Relaxed structures from a DFT study of SiH3SiH2SiH2 adsorbed on Si-terminated Mo3Si(110)

They can include metastable forms and reference structures, such as a clean host or a free molecule. Learned potentials proposed many of the starting structures, and made any amorphous part.

A slab (H7Mo48Si27), relaxed in rev-vdW-DF2 with the first 32 atoms held:
82
Lattice="11.9807 0 0 -3.9936 11.2955 0 0 0 25" pbc="T T F"
Si 5.99 0 6
Si 9.984 1.412 6
Si 1.997 2.824 6
Si 5.99 4.236 6
Si -1.997 5.648 6
Si 1.997 7.06 6
Si 5.99 8.472 6
Si -1.997 9.884 6
Mo 0.499 0.706 6.865
Mo 3.494 0.706 6.865
Mo -0.499 3.53 6.865
Mo 8.486 3.53 6.865
Mo 4.493 6.354 6.865
Mo 7.488 6.354 6.865
Mo 0.499 9.178 6.865
Mo 3.494 9.178 6.865
Mo 7.987 0.706 7.729
Mo 5.99 2.118 7.729
Mo 3.994 3.53 7.729
Mo 1.997 4.942 7.729
Mo 0 6.354 7.729
Mo -1.997 7.766 7.729
Mo 7.987 9.178 7.729
Mo 5.99 10.589 7.729
Mo 1.498 2.118 8.594
Mo 10.483 2.118 8.594
Mo 6.489 4.942 8.594
Mo 9.485 4.942 8.594
Mo 2.496 7.766 8.594
Mo 5.491 7.766 8.594
Mo -1.498 10.589 8.594
Mo 1.498 10.589 8.594
Si -0.002 0.009 9.434
Si 8.004 2.839 9.441
Si -0.001 4.225 9.429
Si 4.008 5.657 9.439
Si 7.976 7.054 9.436
Si 0.003 8.487 9.436
Si 3.993 9.884 9.44
Si 3.992 1.389 9.461
Mo 9.411 0.654 10.323
Mo 6.555 0.795 10.285
Mo 5.486 3.448 10.293
Mo 2.588 3.595 10.315
Mo 1.439 6.268 10.314
Mo -1.43 6.427 10.314
Mo -2.552 9.092 10.332
Mo 6.519 9.282 10.321
Mo 1.964 0.719 11.129
Mo -0.001 2.14 11.143
Mo 1.985 9.142 11.146
Mo 9.986 3.545 11.17
Mo 7.997 4.955 11.172
Mo 5.995 6.351 11.169
Mo 3.995 7.761 11.16
Mo -0.047 10.56 11.241
Mo 0.46 4.877 12.109
Mo 3.558 5.014 12.09
Mo 8.424 7.686 12.106
Mo -0.456 7.789 12.102
Mo 7.546 10.677 12.093
Mo 4.38 2.017 12.168
Mo 4.421 10.482 12.223
Mo 7.575 2.191 12.265
Si 6.047 0.042 12.542
Si 9.989 1.351 12.68
Si 2.024 2.911 12.687
Si 5.935 4.135 12.68
Si -1.952 5.708 12.699
Si 1.958 6.987 12.693
Si 6.043 8.539 12.694
Si -2.079 9.794 12.732
Si 3.814 0.177 13.838
H 4.338 1.868 13.974
H 4.457 10.349 14.044
H 7.365 2.21 14.092
Si 7.754 0.572 14.393
H 2.602 0.31 14.731
Si 1.685 11.04 15.332
H 8.774 0.835 15.467
H 1.918 9.601 15.679
H 5.32 0.503 16.581

A slab (H7Mo48Si27), relaxed in rev-vdW-DF2 with the first 32 atoms held:
82
Lattice="11.9807 0 0 -3.9936 11.2955 0 0 0 25" pbc="T T F"
Si 5.99 0 6
Si 9.984 1.412 6
Si 1.997 2.824 6
Si 5.99 4.236 6
Si -1.997 5.648 6
Si 1.997 7.06 6
Si 5.99 8.472 6
Si -1.997 9.884 6
Mo 0.499 0.706 6.865
Mo 3.494 0.706 6.865
Mo -0.499 3.53 6.865
Mo 8.486 3.53 6.865
Mo 4.493 6.354 6.865
Mo 7.488 6.354 6.865
Mo 0.499 9.178 6.865
Mo 3.494 9.178 6.865
Mo 7.987 0.706 7.729
Mo 5.99 2.118 7.729
Mo 3.994 3.53 7.729
Mo 1.997 4.942 7.729
Mo 0 6.354 7.729
Mo -1.997 7.766 7.729
Mo 7.987 9.178 7.729
Mo 5.99 10.589 7.729
Mo 1.498 2.118 8.594
Mo 10.483 2.118 8.594
Mo 6.489 4.942 8.594
Mo 9.485 4.942 8.594
Mo 2.496 7.766 8.594
Mo 5.491 7.766 8.594
Mo -1.498 10.589 8.594
Mo 1.498 10.589 8.594
Si -0.005 0.022 9.44
Si 3.996 1.407 9.434
Si 7.999 2.833 9.444
Si 0.004 4.228 9.427
Si 4.012 5.656 9.438
Si 7.978 7.056 9.429
Si 0 8.472 9.408
Si 3.993 9.897 9.434
Mo 6.539 0.79 10.327
Mo 5.472 3.422 10.328
Mo 2.594 3.593 10.321
Mo 1.439 6.26 10.316
Mo -1.437 6.441 10.316
Mo -2.568 9.093 10.318
Mo 6.518 9.286 10.319
Mo 9.397 0.656 10.371
Mo 0.043 2.151 11.143
Mo 10.003 3.565 11.143
Mo 6.001 6.381 11.149
Mo 1.981 9.136 11.127
Mo -0.033 10.557 11.129
Mo 2.004 0.706 11.16
Mo 8.005 4.965 11.161
Mo 3.995 7.772 11.161
Mo 0.473 4.874 12.117
Mo 3.576 5.035 12.084
Mo 8.433 7.71 12.114
Mo -0.455 7.826 12.101
Mo 7.563 10.677 12.075
Mo 4.44 1.994 12.247
Mo 7.517 2.211 12.264
Mo 4.364 10.468 12.252
Si 1.954 11.236 12.615
Si 10.079 1.444 12.686
Si 2.07 2.904 12.7
Si 5.954 4.237 12.666
Si -1.943 5.719 12.693
Si 1.956 6.989 12.687
Si 6.046 8.553 12.7
Si -2.044 9.818 12.694
H 4.327 2.164 14.051
H 4.454 10.507 14.082
Si 8.417 0.894 14.202
Si 5.993 2.009 14.394
H 5.94 3.163 15.371
H 2.261 10.152 15.578
H 8.726 0.885 15.665
Si 5.661 0.183 15.927
H 4.176 0.026 16.021
H 6.193 0.598 17.263

A slab (H7Mo48Si27), relaxed in rev-vdW-DF2 with the first 32 atoms held:
82
Lattice="11.9807 0 0 -3.9936 11.2955 0 0 0 25" pbc="T T F"
Si 5.99 0 6
Si 9.984 1.412 6
Si 1.997 2.824 6
Si 5.99 4.236 6
Si -1.997 5.648 6
Si 1.997 7.06 6
Si 5.99 8.472 6
Si -1.997 9.884 6
Mo 0.499 0.706 6.865
Mo 3.494 0.706 6.865
Mo -0.499 3.53 6.865
Mo 8.486 3.53 6.865
Mo 4.493 6.354 6.865
Mo 7.488 6.354 6.865
Mo 0.499 9.178 6.865
Mo 3.494 9.178 6.865
Mo 7.987 0.706 7.729
Mo 5.99 2.118 7.729
Mo 3.994 3.53 7.729
Mo 1.997 4.942 7.729
Mo 0 6.354 7.729
Mo -1.997 7.766 7.729
Mo 7.987 9.178 7.729
Mo 5.99 10.589 7.729
Mo 1.498 2.118 8.594
Mo 10.483 2.118 8.594
Mo 6.489 4.942 8.594
Mo 9.485 4.942 8.594
Mo 2.496 7.766 8.594
Mo 5.491 7.766 8.594
Mo -1.498 10.589 8.594
Mo 1.498 10.589 8.594
Si 7.989 2.838 9.434
Si 0.005 4.228 9.447
Si 3.991 5.644 9.441
Si 7.986 7.056 9.423
Si 0.018 8.481 9.441
Si 3.976 9.877 9.434
Si -3.989 11.291 9.411
Si 3.979 1.409 9.452
Mo 9.413 0.612 10.311
Mo 6.509 0.812 10.32
Mo 5.399 3.466 10.307
Mo 1.48 6.254 10.324
Mo -1.407 6.426 10.317
Mo -2.555 9.09 10.319
Mo 6.547 9.263 10.313
Mo 2.546 3.587 10.372
Mo 1.978 0.66 11.143
Mo -0.041 2.07 11.098
Mo 9.99 3.523 11.147
Mo 8.018 4.972 11.137
Mo 6.001 6.38 11.149
Mo 4.004 7.786 11.162
Mo 2.005 9.188 11.169
Mo 0 10.59 11.17
Mo 7.561 2.204 12.066
Mo 8.445 7.703 12.105
Mo -0.43 7.844 12.095
Mo 4.436 10.54 12.111
Mo 7.534 10.652 12.102
Mo 0.4 4.839 12.176
Mo 3.629 5.075 12.218
Mo 4.416 2.064 12.296
Si 6.046 4.189 12.601
Si 6.033 0.092 12.702
Si 9.946 1.348 12.682
Si 1.959 2.732 12.693
Si -1.952 5.73 12.684
Si 1.947 6.986 12.684
Si 6.038 8.549 12.688
Si -2.035 9.809 12.695
H 3.594 5.235 14.03
H 4.617 1.991 14.112
H 0.285 4.952 14.13
Si 4.212 3.652 14.392
Si 0.743 3.479 14.538
H -0.492 2.728 14.922
H 5.47 3.994 15.159
Si 2.513 3.562 16.035
H 2.526 2.283 16.813
H 2.606 4.723 16.977

A slab (H7Mo48Si27), relaxed in rev-vdW-DF2 with the first 32 atoms held:
82
Lattice="11.9807 0 0 -3.9936 11.2955 0 0 0 25" pbc="T T F"
Si 5.99 0 6
Si 9.984 1.412 6
Si 1.997 2.824 6
Si 5.99 4.236 6
Si -1.997 5.648 6
Si 1.997 7.06 6
Si 5.99 8.472 6
Si -1.997 9.884 6
Mo 0.499 0.706 6.865
Mo 3.494 0.706 6.865
Mo -0.499 3.53 6.865
Mo 8.486 3.53 6.865
Mo 4.493 6.354 6.865
Mo 7.488 6.354 6.865
Mo 0.499 9.178 6.865
Mo 3.494 9.178 6.865
Mo 7.987 0.706 7.729
Mo 5.99 2.118 7.729
Mo 3.994 3.53 7.729
Mo 1.997 4.942 7.729
Mo 0 6.354 7.729
Mo -1.997 7.766 7.729
Mo 7.987 9.178 7.729
Mo 5.99 10.589 7.729
Mo 1.498 2.118 8.594
Mo 10.483 2.118 8.594
Mo 6.489 4.942 8.594
Mo 9.485 4.942 8.594
Mo 2.496 7.766 8.594
Mo 5.491 7.766 8.594
Mo -1.498 10.589 8.594
Mo 1.498 10.589 8.594
Si 0.01 0.004 9.428
Si 3.975 1.405 9.439
Si 7.99 2.833 9.433
Si -0.008 4.234 9.448
Si 7.992 7.044 9.433
Si 0.002 8.46 9.427
Si 3.988 9.876 9.422
Si 3.986 5.653 9.46
Mo 9.424 0.621 10.317
Mo 6.557 0.793 10.316
Mo 5.403 3.468 10.306
Mo 2.514 3.63 10.312
Mo 1.456 6.273 10.335
Mo -2.531 9.085 10.316
Mo 6.555 9.268 10.321
Mo -1.431 6.413 10.35
Mo 7.958 4.919 11.148
Mo 5.994 6.371 11.14
Mo 2.007 9.192 11.149
Mo 1.989 0.687 11.156
Mo -0.021 2.084 11.155
Mo 9.975 3.511 11.153
Mo 4.018 7.794 11.15
Mo 0.007 10.594 11.15
Mo 4.437 2.021 12.061
Mo 7.533 2.172 12.118
Mo 8.407 7.681 12.069
Mo 4.45 10.525 12.105
Mo 7.539 10.645 12.117
Mo 0.398 4.786 12.241
Mo -0.375 7.932 12.202
Mo 3.563 5.056 12.259
Si 6.037 0.065 12.685
Si 9.934 1.337 12.696
Si 2.053 2.806 12.676
Si 5.944 4.132 12.664
Si 9.908 5.67 12.712
Si 2.001 7.013 12.673
Si 6.038 8.535 12.698
Si -2.057 9.815 12.694
H 4.431 5.287 13.862
H -0.58 8.023 13.992
Si -0.251 6.32 14.103
H 1.911 2.6 14.431
Si 1.155 4.045 14.585
Si 3.21 5.08 14.995
H 0.142 3.589 15.61
H -0.299 6.334 15.596
H 3.103 6.425 15.643
H 4.091 4.228 15.862

A slab (H7Mo48Si27), relaxed in rev-vdW-DF2 with the first 32 atoms held:
82
Lattice="11.9807 0 0 -3.9936 11.2955 0 0 0 25" pbc="T T F"
Si 5.99 0 6
Si 9.984 1.412 6
Si 1.997 2.824 6
Si 5.99 4.236 6
Si -1.997 5.648 6
Si 1.997 7.06 6
Si 5.99 8.472 6
Si -1.997 9.884 6
Mo 0.499 0.706 6.865
Mo 3.494 0.706 6.865
Mo -0.499 3.53 6.865
Mo 8.486 3.53 6.865
Mo 4.493 6.354 6.865
Mo 7.488 6.354 6.865
Mo 0.499 9.178 6.865
Mo 3.494 9.178 6.865
Mo 7.987 0.706 7.729
Mo 5.99 2.118 7.729
Mo 3.994 3.53 7.729
Mo 1.997 4.942 7.729
Mo 0 6.354 7.729
Mo -1.997 7.766 7.729
Mo 7.987 9.178 7.729
Mo 5.99 10.589 7.729
Mo 1.498 2.118 8.594
Mo 10.483 2.118 8.594
Mo 6.489 4.942 8.594
Mo 9.485 4.942 8.594
Mo 2.496 7.766 8.594
Mo 5.491 7.766 8.594
Mo -1.498 10.589 8.594
Mo 1.498 10.589 8.594
Si 0.002 0.021 9.443
Si 3.995 1.404 9.444
Si 7.994 2.836 9.44
Si -0.003 4.215 9.439
Si 4.007 5.653 9.437
Si 7.979 7.054 9.432
Si 0.001 8.478 9.423
Si 3.988 9.889 9.441
Mo 9.395 0.659 10.312
Mo 6.539 0.79 10.318
Mo 5.463 3.431 10.315
Mo 2.588 3.588 10.321
Mo 1.435 6.257 10.315
Mo -1.438 6.438 10.317
Mo -2.561 9.092 10.318
Mo 6.526 9.284 10.314
Mo 6.004 6.383 11.149
Mo 3.992 7.764 11.143
Mo 1.982 9.145 11.136
Mo 1.998 0.705 11.168
Mo 0.002 2.125 11.173
Mo 9.995 3.54 11.168
Mo 8.002 4.956 11.165
Mo -0.015 10.577 11.156
Mo 0.468 4.873 12.117
Mo 3.557 5.027 12.084
Mo 8.433 7.715 12.113
Mo -0.457 7.825 12.104
Mo 7.535 10.675 12.089
Mo 7.554 2.25 12.215
Mo 4.374 10.426 12.187
Mo 4.456 1.995 12.254
Si 5.93 4.234 12.649
Si 2.047 11.282 12.636
Si 9.913 1.314 12.683
Si 2.065 2.891 12.696
Si -1.946 5.717 12.693
Si 1.957 6.992 12.688
Si 6.033 8.559 12.7
Si -2.048 9.823 12.691
H 7.693 2.134 14.031
H 4.345 2.071 14.071
Si 6.027 2.036 14.412
Si 4.197 10.201 14.796
H 3.902 8.787 15.233
H 5.92 3.264 15.281
H 5.423 10.615 15.563
H 1.138 10.612 15.736
Si 6.405 0.114 15.771
H 6.589 0.593 17.183
